Relaxed structures: Au(001) on Ti-ended Ti2SC(0001) (211 MAX structure)

The metal film is strained to fit the substrate, and the learned potential PET-MAD placed it. DFT then relaxed the substrate's upper half and the film's two nearest planes, with the rest of the film rigid.

The substrate's slab alone (18 C, 18 S and 36 Ti atoms), relaxed in r2SCAN+rVV10:
72
Lattice="-4.7932 2.7673 0 -4.7932 -13.8367 0 0 0 29.237" pbc="T T F"
S -7.989 -10.147 5.5
S -4.793 -10.147 5.5
S -6.391 -7.38 5.5
S -3.196 -7.38 5.5
S -4.793 -4.612 5.5
S -1.598 -4.612 5.5
S -3.196 -1.845 5.5
S -4.793 0.922 5.5
S -1.598 0.922 5.5
Ti -4.794 -11.992 7.005
Ti -6.392 -9.224 7.005
Ti -3.196 -9.224 7.005
Ti -4.794 -6.457 7.005
Ti -6.392 -3.69 7.005
Ti -3.196 -3.69 7.005
Ti -4.794 -0.922 7.005
Ti -1.599 -0.922 7.005
Ti -3.196 1.845 7.005
C -6.391 -11.069 8.258
C -7.989 -8.302 8.258
C -4.793 -8.302 8.258
C -6.391 -5.535 8.258
C -3.196 -5.535 8.258
C -4.793 -2.767 8.258
C -1.598 -2.767 8.258
C -3.196 0 8.258
C 0 0 8.258
Ti -7.989 -10.147 9.351
Ti -4.793 -10.147 9.351
Ti -6.391 -7.38 9.351
Ti -3.195 -7.38 9.351
Ti -4.793 -4.612 9.351
Ti -1.598 -4.612 9.351
Ti -3.195 -1.845 9.351
Ti -4.793 0.922 9.351
Ti -1.598 0.922 9.351
S -4.793 -11.992 11.041
S -6.391 -9.224 11.041
S -3.195 -9.224 11.041
S -4.793 -6.457 11.041
S -6.391 -3.69 11.041
S -3.195 -3.69 11.041
S -4.793 -0.922 11.041
S -1.598 -0.922 11.041
S -3.195 1.845 11.041
Ti -7.988 -10.147 12.718
Ti -4.793 -10.147 12.718
Ti -6.391 -7.38 12.718
Ti -3.195 -7.38 12.718
Ti -4.793 -4.612 12.718
Ti -1.598 -4.612 12.718
Ti -3.195 -1.845 12.718
Ti -4.793 0.922 12.718
Ti -1.598 0.922 12.718
C -6.391 -11.07 13.901
C -7.989 -8.302 13.901
C -4.793 -8.302 13.901
C -6.391 -5.535 13.901
C -3.195 -5.535 13.901
C -4.793 -2.768 13.901
C -1.598 -2.768 13.901
C -3.195 0 13.901
C 0 0 13.901
Ti -4.794 -11.992 14.904
Ti -6.391 -9.225 14.904
Ti -3.196 -9.225 14.904
Ti -4.794 -6.457 14.904
Ti -6.391 -3.69 14.904
Ti -3.196 -3.69 14.904
Ti -4.794 -0.923 14.904
Ti -1.598 -0.923 14.904
Ti -3.196 1.845 14.904

The strained film alone (40 Au atoms), relaxed in r2SCAN+rVV10:
40
Lattice="-4.7932 2.7673 0 -4.7932 -13.8367 0 0 0 29.237" pbc="T T F"
Au -5.551 -12.02 16.936
Au -7.948 -10.636 16.936
Au -4.113 -9.529 16.936
Au -6.51 -8.146 16.936
Au -2.675 -7.039 16.936
Au -5.072 -5.655 16.936
Au -3.634 -3.165 16.936
Au -6.031 -1.781 16.936
Au -2.196 -0.674 16.936
Au -4.593 0.71 16.936
Au -6.03 -10.082 19.067
Au -8.427 -8.698 19.067
Au -4.593 -7.591 19.067
Au -6.989 -6.207 19.067
Au -3.155 -5.101 19.067
Au -5.551 -3.717 19.067
Au -1.717 -2.61 19.067
Au -4.113 -1.226 19.067
Au -0.279 -0.119 19.067
Au -2.675 1.264 19.067
Au -5.548 -12.015 21.212
Au -7.945 -10.631 21.212
Au -4.11 -9.524 21.212
Au -6.507 -8.141 21.212
Au -2.672 -7.034 21.212
Au -5.069 -5.65 21.212
Au -3.631 -3.159 21.212
Au -6.027 -1.776 21.212
Au -2.193 -0.669 21.212
Au -4.59 0.715 21.212
Au -6.027 -10.078 23.262
Au -8.424 -8.694 23.262
Au -4.59 -7.587 23.262
Au -6.986 -6.203 23.262
Au -3.151 -5.097 23.262
Au -5.548 -3.713 23.262
Au -1.714 -2.606 23.262
Au -4.11 -1.222 23.262
Au -0.276 -0.115 23.262
Au -2.672 1.268 23.262
